Relaxed structures from a DFT study of the aqueous oxidation of the Si-Ge bond of Si(GeH3)(OH)2-GeH3 (a cluster model of SiGe) by HO2⁻; 3 further explicit waters, multistep oxidation

They can include metastable forms and fragments. Learned potentials proposed many of the starting structures.

The reactants' complex (2 Ge, 15 H, 7 O and 1 Si atoms, charge -1, singlet), relaxed in B3LYP-D4 in a continuum of water:
25
pbc="F F F"
O 0.908 0.199 0.029
Si -0.363 0.552 -0.897
O -1.181 1.892 -0.319
Ge -1.922 -1.288 -0.934
Ge 0.27 1.11 -3.149
O -0.47 1.793 2.374
O 0.957 1.639 2.204
O 0.67 -1.917 1.592
O 3.315 0.044 -1.117
O -1.073 -0.657 3.245
H 1.013 1.096 1.346
H -1.112 1.972 0.661
H -3.062 -1.08 -1.964
H -1.248 -2.634 -1.302
H -2.61 -1.504 0.437
H 1.046 -0.053 -3.813
H -0.946 1.406 -4.059
H 1.191 2.353 -3.211
H -0.742 0.907 2.758
H 0.786 -1.151 0.951
H 0.27 -2.628 1.069
H 3.134 -0.15 -2.048
H 2.411 0.103 -0.695
H -0.452 -1.194 2.683
H -0.788 -0.811 4.158

The products' complex (2 Ge, 15 H, 7 O and 1 Si atoms, charge -1, singlet), relaxed in B3LYP-D4 in a continuum of water:
25
pbc="F F F"
O -0.629 2.301 1.24
Si -0.314 0.778 0.683
O -1.581 -0.102 1.302
Ge 1.699 0.046 1.778
Ge 0.194 3.889 0.936
O 1.508 -1.117 -1.834
O -0.163 0.667 -0.901
O -2.022 -0.559 -2.289
O 0.599 -3.22 -0.362
O -2.044 -2.372 -0.184
H 1.304 -1.218 -2.775
H -1.765 -0.959 0.839
H 1.764 0.455 3.274
H 2.989 0.619 1.137
H 1.885 -1.494 1.767
H 1.712 3.639 0.947
H -0.289 4.407 -0.429
H -0.258 4.789 2.093
H 0.874 -0.402 -1.497
H -2.815 -0.004 -2.311
H -1.339 -0.027 -1.768
H 0.962 -2.484 -0.921
H 0.991 -3.07 0.512
H -1.129 -2.739 -0.239
H -2.133 -1.824 -0.999

An intermediate (2 Ge, 15 H, 7 O and 1 Si atoms, charge -1, singlet), relaxed in B3LYP-D4 in a continuum of water:
25
pbc="F F F"
O 0.207 0.612 -0.086
Si -1.15 -0.362 -0.379
O -1.382 -1.62 0.731
Ge -2.532 1.116 1.11
Ge -2.589 0.118 -2.294
O -0.344 -1.424 -1.589
O 0.71 -2.313 -1.038
O 1.336 0.763 2.374
O 2.624 -0.36 -1.074
O 3.781 0.107 1.335
H 1.021 0.371 -0.584
H -0.894 -2.423 0.485
H -4.062 0.789 1.177
H -2.126 1.134 2.623
H -2.533 2.637 0.74
H -3.956 -0.6 -2.11
H -2.946 1.631 -2.326
H -2.136 -0.234 -3.739
H 1.506 -1.728 -1.08
H 0.844 0.754 1.513
H 1.26 1.672 2.7
H 3.177 -0.078 -1.818
H 3.155 -0.213 -0.248
H 2.939 0.35 1.799
H 4.089 -0.699 1.777
